Relaxed structures: Fm-3m PbS(100) on Pm-3m Ca3PN(100)

5 cells of PbS(100) on 4 of Ca3PN(100), with [031] along [001]; the film is strained by +0.0% and +0.0% in the plane and +0.2% along its normal. The learned potential PET-MAD placed the film on the substrate, for up to three pairs of terminations. DFT then relaxed up to 6 Å on each side of the interface, with the rest of the substrate held and the rest of the film rigid, and the same atoms of each slab alone.

The strained slab of Fm-3m PbS(100) alone (40 Pb and 40 S atoms), relaxed in r2SCAN+rVV10:
80
Lattice="0 9.3948 0 -9.3948 0 0 0 0 34.56" pbc="T T F"
S -7.227 0.168 6.927
Pb -0.672 1.093 6.881
S -3.469 2.041 6.93
Pb -6.309 2.974 6.883
S -9.107 3.923 6.931
Pb -2.553 4.848 6.883
S -5.348 5.802 6.928
Pb -8.188 6.729 6.883
S -1.589 7.681 6.93
Pb -4.43 8.607 6.885
Pb -7.234 0.162 9.704
S -0.655 1.101 9.657
Pb -3.478 2.037 9.702
S -6.292 2.982 9.657
Pb -9.116 3.92 9.702
S -2.536 4.856 9.659
Pb -5.357 5.801 9.701
S -8.171 6.741 9.66
Pb -1.6 7.674 9.704
S -4.413 8.617 9.659
S -7.242 0.165 12.813
Pb -0.665 1.104 12.813
S -3.484 2.044 12.813
Pb -6.302 2.983 12.813
S -9.121 3.923 12.813
Pb -2.544 4.862 12.813
S -5.363 5.802 12.813
Pb -8.181 6.741 12.813
S -1.605 7.681 12.813
Pb -4.423 8.62 12.813
Pb -7.242 0.165 15.792
S -0.665 1.104 15.792
Pb -3.484 2.044 15.792
S -6.302 2.983 15.792
Pb -9.121 3.923 15.792
S -2.544 4.862 15.792
Pb -5.363 5.802 15.792
S -8.181 6.741 15.792
Pb -1.605 7.681 15.792
S -4.423 8.62 15.792
S -7.242 0.165 18.771
Pb -0.665 1.104 18.771
S -3.484 2.044 18.771
Pb -6.302 2.983 18.771
S -9.121 3.923 18.771
Pb -2.544 4.862 18.771
S -5.363 5.802 18.771
Pb -8.181 6.741 18.771
S -1.605 7.681 18.771
Pb -4.423 8.62 18.771
Pb -7.242 0.165 21.751
S -0.665 1.104 21.751
Pb -3.484 2.044 21.751
S -6.302 2.983 21.751
Pb -9.121 3.923 21.751
S -2.544 4.862 21.751
Pb -5.363 5.802 21.751
S -8.181 6.741 21.751
Pb -1.605 7.681 21.751
S -4.423 8.62 21.751
S -7.235 0.161 24.903
Pb -0.661 1.101 24.86
S -3.477 2.04 24.903
Pb -6.298 2.979 24.86
S -9.114 3.919 24.903
Pb -2.54 4.858 24.86
S -5.356 5.798 24.903
Pb -8.177 6.737 24.86
S -1.598 7.677 24.903
Pb -4.419 8.616 24.86
S -0.656 1.102 27.634
S -6.293 2.981 27.634
S -2.535 4.86 27.634
S -8.172 6.739 27.634
S -4.414 8.618 27.634
Pb -7.239 0.155 27.678
Pb -3.481 2.034 27.678
Pb -9.118 3.913 27.678
Pb -5.36 5.792 27.678
Pb -1.602 7.671 27.678

The interface (60 Ca, 20 N, 20 P, 40 Pb and 40 S atoms), relaxed in r2SCAN+rVV10:
180
Lattice="0 9.3948 0 -9.3948 0 0 0 0 60.48" pbc="T T F"
Ca -1.992 2.349 6.97
Ca -1.992 7.046 6.97
P -0.387 4.691 7.335
P -0.387 9.389 7.335
Ca -7.16 4.694 8.613
Ca -7.16 9.392 8.613
Ca -9.29 2.343 9.091
Ca -9.29 7.04 9.091
N -2.506 2.345 9.225
N -2.506 7.042 9.225
N -6.971 2.348 9.26
N -6.971 7.045 9.26
Ca -2.227 4.695 9.492
Ca -2.227 9.392 9.492
Ca -4.748 2.348 9.823
Ca -4.748 7.046 9.823
Ca -7.264 2.348 11.568
Ca -7.264 7.045 11.568
P -4.595 0.002 11.745
Ca -2.212 2.346 11.666
P -4.595 4.7 11.745
Ca -2.212 7.043 11.666
P -0.056 0.003 11.773
P -0.056 4.7 11.773
Ca -7.046 0 13.971
Ca -2.349 0 13.971
N -7.046 2.349 13.971
Ca -4.697 2.349 13.971
N -2.349 2.349 13.971
Ca 0 2.349 13.971
Ca -7.046 4.697 13.971
Ca -2.349 4.697 13.971
N -7.046 7.046 13.971
Ca -4.697 7.046 13.971
N -2.349 7.046 13.971
Ca 0 7.046 13.971
P -4.697 0 16.319
P 0 0 16.319
Ca -7.046 2.349 16.319
Ca -2.349 2.349 16.319
P -4.697 4.697 16.319
P 0 4.697 16.319
Ca -7.046 7.046 16.319
Ca -2.349 7.046 16.319
Ca -7.046 0 18.668
Ca -2.349 0 18.668
N -7.046 2.349 18.668
Ca -4.697 2.349 18.668
N -2.349 2.349 18.668
Ca 0 2.349 18.668
Ca -7.046 4.697 18.668
Ca -2.349 4.697 18.668
N -7.046 7.046 18.668
Ca -4.697 7.046 18.668
N -2.349 7.046 18.668
Ca 0 7.046 18.668
P -4.697 0 21.017
P 0 0 21.017
Ca -7.046 2.349 21.017
Ca -2.349 2.349 21.017
P -4.697 4.697 21.017
P 0 4.697 21.017
Ca -7.046 7.046 21.017
Ca -2.349 7.046 21.017
Ca -7.046 0 23.365
Ca -2.349 0 23.365
N -7.046 2.349 23.365
Ca -4.697 2.349 23.365
N -2.349 2.349 23.365
Ca 0 2.349 23.365
Ca -7.046 4.697 23.365
Ca -2.349 4.697 23.365
N -7.046 7.046 23.365
Ca -4.697 7.046 23.365
N -2.349 7.046 23.365
Ca 0 7.046 23.365
P -4.759 0.004 25.6
Ca -6.903 2.336 25.644
P -9.29 4.71 25.612
P -4.773 4.688 25.591
Ca -6.922 7.05 25.656
P -9.3 9.362 25.657
Ca -2.556 2.396 25.77
Ca -2.513 6.991 25.795
Ca -0.063 2.357 27.504
Ca -0.041 7.003 27.621
Ca -6.951 4.694 27.772
Ca -6.931 9.377 27.797
N -7.225 2.34 28.043
N -2.274 2.37 28.126
N -7.17 7.036 28.127
Ca -4.604 2.355 28.168
Ca -4.587 7.016 28.247
N -2.271 6.992 28.169
Ca -2.368 0.003 28.762
Ca -2.399 4.631 29.028
P -5.048 0.051 29.881
P -5.138 4.636 29.921
Ca -6.862 2.33 30.302
Ca -6.756 6.963 30.447
Pb -3.981 0.748 32.338
S -8.42 5.777 32.505
S -0.915 0.141 32.591
S -2.631 3.898 32.659
Pb -5.354 4.68 32.674
Pb -1.872 6.676 32.692
Pb -0.115 2.92 32.783
S -4.764 7.5 32.857
S -6.515 1.949 32.958
Pb -7.658 8.723 32.967
S -0.023 2.926 35.524
Pb -8.411 5.719 35.542
S -1.865 6.679 35.49
Pb -1.09 0.107 35.599
Pb -2.863 3.805 35.621
Pb -4.711 7.589 35.647
S -7.574 8.557 35.634
S -3.786 1.04 35.721
Pb -6.516 2.032 35.774
S -5.651 4.796 35.807
S -0.953 0.091 38.67
Pb -3.772 1.031 38.67
S -6.59 1.97 38.67
Pb -0.014 2.91 38.67
S -2.832 3.849 38.67
Pb -5.651 4.789 38.67
S -8.469 5.728 38.67
Pb -1.893 6.668 38.67
S -4.711 7.607 38.67
Pb -7.53 8.546 38.67
Pb -0.953 0.091 41.65
S -3.772 1.031 41.65
Pb -6.59 1.97 41.65
S -0.014 2.91 41.65
Pb -2.832 3.849 41.65
S -5.651 4.789 41.65
Pb -8.469 5.728 41.65
S -1.893 6.668 41.65
Pb -4.711 7.607 41.65
S -7.53 8.546 41.65
S -0.953 0.091 44.629
Pb -3.772 1.031 44.629
S -6.59 1.97 44.629
Pb -0.014 2.91 44.629
S -2.832 3.849 44.629
Pb -5.651 4.789 44.629
S -8.469 5.728 44.629
Pb -1.893 6.668 44.629
S -4.711 7.607 44.629
Pb -7.53 8.546 44.629
Pb -0.953 0.091 47.608
S -3.772 1.031 47.608
Pb -6.59 1.97 47.608
S -0.014 2.91 47.608
Pb -2.832 3.849 47.608
S -5.651 4.789 47.608
Pb -8.469 5.728 47.608
S -1.893 6.668 47.608
Pb -4.711 7.607 47.608
S -7.53 8.546 47.608
Pb -3.768 1.027 50.717
Pb -0.01 2.906 50.717
Pb -5.647 4.785 50.717
Pb -1.889 6.664 50.717
Pb -7.526 8.543 50.717
S -0.946 0.088 50.76
S -6.583 1.967 50.76
S -2.825 3.846 50.76
S -8.462 5.725 50.76
S -4.704 7.604 50.76
Pb -0.951 0.081 53.536
S -3.762 1.028 53.491
Pb -6.588 1.96 53.536
S -0.004 2.908 53.491
Pb -2.83 3.839 53.536
S -5.641 4.786 53.491
Pb -8.467 5.718 53.536
S -1.883 6.665 53.491
Pb -4.709 7.597 53.536
S -7.52 8.544 53.491
